Relaxed crystal structures

NaGeOsO5 (C2/c), relaxed in r2SCAN:
{"group": "C2/c", "cell": {"a": 6.694, "b": 8.849, "c": 7.222, "beta": 114.99}, "sites": [["Na", "4e", 0, 0.1702, 0.25], ["Os", "4b", 0.5, 0, 0.5], ["Ge", "4e", 0, 0.188, 0.75], ["O", "4e", 0.5, 0.0616, 0.75], ["O", "8f", 0.1939, 0.0643, 0.9231], ["O", "8f", 0.3909, 0.2035, 0.389]]}

Mn2Th3Ge2O4 (I4/mmm), relaxed in r2SCAN:
{"group": "I4/mmm", "cell": {"a": 3.996, "c": 23.212}, "sites": [["Th", "2a", 0, 0, 0], ["Th", "4e", 0, 0, 0.3823], ["Mn", "4d", 0, 0.5, 0.25], ["Ge", "4e", 0, 0, 0.182], ["O", "8g", 0, 0.5, 0.0595]]}

MnTh2GeO3 (P4/nmm), relaxed in r2SCAN:
{"group": "P4/nmm", "origin": 2, "cell": {"a": 3.986, "c": 14.421}, "sites": [["Th", "2c", 0.25, 0.25, 0.0968], ["Th", "2c", 0.25, 0.25, 0.7135], ["Mn", "2b", 0.75, 0.25, 0.5], ["Ge", "2c", 0.25, 0.25, 0.3904], ["O", "2a", 0.75, 0.25, 0], ["O", "4f", 0.75, 0.25, 0.1926]]}

LaGeRuO6 (P-31m), relaxed in r2SCAN:
{"group": "P-31m", "cell": {"a": 5.076, "c": 10.481}, "sites": [["La", "2e", 0, 0, 0.2747], ["Ru", "2c", "1/3", "2/3", 0], ["Ge", "2d", "1/3", "2/3", 0.5], ["O", "6k", 0.3689, 0, 0.1023], ["O", "6k", 0.3822, 0, 0.3988]]}

K4Ge2Os2O11 (R-3m), relaxed in r2SCAN:
{"group": "R-3m", "cell": {"a": 5.542, "c": 29.051}, "sites": [["K", "3a", 0, 0, 0], ["K", "3b", 0, 0, 0.5], ["K", "6c", 0, 0, 0.2463], ["Os", "6c", 0, 0, 0.3699], ["Ge", "6c", 0, 0, 0.1032], ["O", "9e", 0.5, 0, 0], ["O", "18h", 0.1703, 0.8297, 0.0782], ["O", "6c", 0, 0, 0.1605]]}

KGeOsO5 (C2/c), relaxed in r2SCAN:
{"group": "C2/c", "cell": {"a": 6.915, "b": 9.147, "c": 7.315, "beta": 115.44}, "sites": [["K", "4e", 0, 0.168, 0.25], ["Os", "4b", 0.5, 0, 0.5], ["Ge", "4e", 0, 0.1927, 0.75], ["O", "4e", 0.5, 0.048, 0.75], ["O", "8f", 0.2022, 0.0737, 0.9126], ["O", "8f", 0.4068, 0.2006, 0.3958]]}

KGeRuO5 (C2/c), relaxed in r2SCAN:
{"group": "C2/c", "cell": {"a": 6.891, "b": 9.124, "c": 7.265, "beta": 115.19}, "sites": [["K", "4e", 0, 0.1668, 0.25], ["Ru", "4b", 0.5, 0, 0.5], ["Ge", "4e", 0, 0.1932, 0.75], ["O", "4e", 0.5, 0.0503, 0.75], ["O", "8f", 0.2023, 0.0743, 0.9147], ["O", "8f", 0.4052, 0.1995, 0.3955]]}
